Relaxed surfaces of OsB (I41md)

Miller indices refer to the conventional cell with roughly a = 2.9 Å, c = 10.0 Å. A slab's termination, or an adsorbate's site, needn't be the most stable one. Unless it was free, the lattice is the bulk crystal's, which may come from another functional.

A (001) slab (6 B and 6 Os atoms), relaxed in r2SCAN with the first 4 atoms held:
12
Lattice="2.8609 0 0 0 2.8609 0 0 0 27.8788" pbc="T T F"
B 1.43 0 12.256
Os 0 1.43 13.09
B 0 0 14.789
Os 1.43 1.43 15.623
B 0 1.43 7.322
Os 1.43 0 7.998
B 1.43 1.43 9.735
Os 0 0 10.56
B 0 1.43 17.308
Os 1.43 0 18.147
B 1.43 1.43 19.911
Os 0 0 20.518

A (103) slab (28 B and 28 Os atoms), relaxed in r2SCAN with the first 26 atoms held:
56
Lattice="5.7218 0 0 -1.4304 6.6394 0 0 0 29.6609" pbc="T T F"
B 1.43 6.167 11.556
B 4.291 6.167 11.556
Os 0 3.021 12.64
Os 2.861 3.021 12.64
B 1.43 1.46 13.193
B 4.291 1.46 13.193
Os 0 5.878 13.186
Os 2.861 5.878 13.186
B 1.43 4.318 13.739
B 4.291 4.318 13.739
Os 0 1.172 14.823
Os 2.861 1.172 14.823
Os 0 4.029 15.369
Os 2.861 4.029 15.369
B 0 6.251 15.376
B 2.861 6.251 15.376
B 1.43 2.469 15.922
B 4.291 2.469 15.922
Os 1.43 5.962 17.006
Os 4.291 5.962 17.006
Os 0 2.18 17.552
Os 2.861 2.18 17.552
B 0 4.401 17.559
B 2.861 4.401 17.559
B 1.43 0.619 18.105
B 4.291 0.619 18.105
B 0.005 1.679 7.779
Os 1.451 0.187 8.403
Os 4.279 0.19 8.394
B 1.439 5.107 8.607
B 4.287 5.174 8.664
Os 1.424 2.977 8.884
Os 4.3 2.991 8.884
B 2.869 1.491 9.315
B -0.004 1.429 9.533
Os 0.002 4.914 10.396
Os 2.858 4.908 10.388
Os 1.456 1.081 11.043
Os 4.267 1.091 11.049
B 1.427 3.358 10.994
B 4.294 3.364 10.994
Os 1.426 4.067 19.182
Os 4.283 4.073 19.181
Os 2.877 0.319 19.703
Os 0.002 0.32 19.763
B -0.015 2.474 19.761
B 2.844 2.537 19.803
B -0.009 5.356 20.269
B 2.882 5.36 20.286
Os 1.418 2.097 21.345
Os 4.248 2.177 21.335
Os 4.295 4.993 21.799
Os 1.434 5.09 21.781
B 1.298 0.005 21.885
B 2.96 0.629 21.999
B 0.026 3.51 22.189

A (112) slab (14 B and 14 Os atoms), relaxed in r2SCAN with the first 10 atoms held:
28
Lattice="4.0459 0 0 0 5.4551 0 0 0 27.531" pbc="T T F"
Os 1.011 0.472 11.256
Os 2.023 3.2 11.256
B 2.023 1.675 12.826
B 1.011 4.403 12.826
Os 0 2.449 13.135
Os 3.034 5.177 13.135
B 0 0.925 14.705
B 3.034 3.653 14.705
Os 2.023 1.699 15.014
Os 1.011 4.427 15.014
B 3.101 1.14 7.227
Os 1.134 1.984 7.549
Os 1.995 4.681 7.63
B 1.054 0.424 9.018
B 1.909 3.185 9.085
Os 3.097 1.218 9.38
Os 3.944 3.943 9.368
B 0.014 2.454 10.937
B 3.042 5.153 10.943
B 2.03 0.151 16.595
B 0.977 2.857 16.603
Os 0.003 0.914 16.899
Os 3.012 3.602 16.853
Os 2.066 0.03 18.646
Os 0.959 2.85 18.681
B 0.055 4.836 18.746
B 3.032 1.881 18.871
B 2.969 3.574 19.203

A (105) slab (14 B and 14 Os atoms), relaxed in r2SCAN with the first 12 atoms held:
28
Lattice="2.8609 0 0 -1.4304 8.7647 0 0 0 25.6888" pbc="T T F"
Os 0 5.557 10.497
B 1.43 3.908 10.644
Os 0 8.188 11.738
B 1.43 6.539 11.884
Os 0 3.222 12.151
B 1.43 1.573 12.298
Os 0 5.854 13.391
B 1.43 4.205 13.538
Os 0 0.888 13.805
B 0 8.003 13.951
Os 0 3.519 15.045
B 1.43 1.87 15.191
Os 1.43 1.47 7.352
B 1.43 8.753 7.519
B 0 2.523 8.559
Os 1.43 4.081 8.554
Os 0 7.845 8.821
B 1.43 6.176 8.866
Os 1.43 1.745 10.124
B 0 0.086 10.217
Os 1.43 7.273 15.442
B 0 5.612 15.621
Os 0 1.25 16.657
B 0 8.435 16.794
Os 1.43 4.906 17.153
B 0 3.229 17.307
Os 1.43 7.56 18.126
B 0 6.062 18.301
